Relaxed structures from a DFT study of the gas-phase reaction Ru(C2H5)Cp(CO)2 + cyclo[CH2SiH2CH2SiH2] → Ru(CH2SiH2CH2SiH2CH2CH3)Cp(CO)2; second reactant: a molecular model of a carbosilane ring of two Si, surface modeled: a low-k organosilicate

They can include metastable forms and fragments. Learned potentials proposed many of the starting structures.

A free molecule (11 C, 18 H, 2 O, 1 Ru and 2 Si atoms, singlet), relaxed in ωB97X-D3(BJ):
34
pbc="F F F"
Ru -0.396 0.77 2.029
C -1.883 0.619 0.493
H -2.87 0.59 0.985
H -1.898 1.505 -0.161
Si -1.697 -0.884 -0.578
H -1.839 -2.133 0.23
H -2.795 -0.938 -1.595
C -0.081 -0.949 -1.52
H -0.025 -1.919 -2.043
H 0.77 -0.905 -0.822
Si 0.069 0.404 -2.801
H -0.849 0.076 -3.932
H -0.377 1.709 -2.236
C 1.82 0.566 -3.451
H 2.462 0.912 -2.623
H 1.836 1.37 -4.207
C 2.361 -0.74 -4.044
H 2.387 -1.543 -3.289
H 1.73 -1.096 -4.876
H 3.385 -0.623 -4.434
C -1.216 -1.137 2.923
H -2.108 -1.619 2.526
C 0.118 -1.366 2.474
H 0.426 -2.098 1.729
C 0.982 -0.514 3.246
H 2.067 -0.46 3.16
C 0.182 0.245 4.138
H 0.542 0.974 4.863
C -1.191 -0.138 3.93
H -2.054 0.247 4.471
C -1 2.525 2.24
O -1.387 3.592 2.387
C 0.857 1.317 0.765
O 1.672 1.639 0.024

An intermediate (11 C, 18 H, 2 O, 1 Ru and 2 Si atoms, singlet), relaxed in ωB97X-D3(BJ):
34
pbc="F F F"
Ru 0.063 0.286 -0.658
C 2.17 -0.023 -0.509
H 2.824 0.335 -1.309
H 2.645 0.104 0.469
C 1.662 -1.42 -0.741
H 0.509 -1.537 -0.773
H 1.975 -1.85 -1.701
H 1.871 -2.106 0.09
C -1.997 -3.025 -0.578
H -1.874 -4.108 -0.641
C -2.723 -2.319 0.478
H -3.214 -2.799 1.328
C -2.689 -0.988 0.219
H -3.159 -0.203 0.817
C -1.887 -0.738 -1.003
H -2.421 -0.151 -1.767
C -1.531 -2.113 -1.471
H -1.005 -2.327 -2.405
C 0.162 0.611 -2.574
O 0.226 0.837 -3.69
C -1.225 1.599 -0.329
O -2.066 2.346 -0.141
C 0.082 -0.079 1.471
H -0.864 -0.519 1.815
H 0.86 -0.841 1.649
Si 0.481 1.448 2.44
H -0.715 2.34 2.478
H 0.878 1.189 3.856
C 1.841 2.39 1.547
H 2.817 1.916 1.735
H 1.899 3.435 1.885
Si 1.39 2.307 -0.26
H 0.486 3.462 -0.537
H 2.529 2.541 -1.188
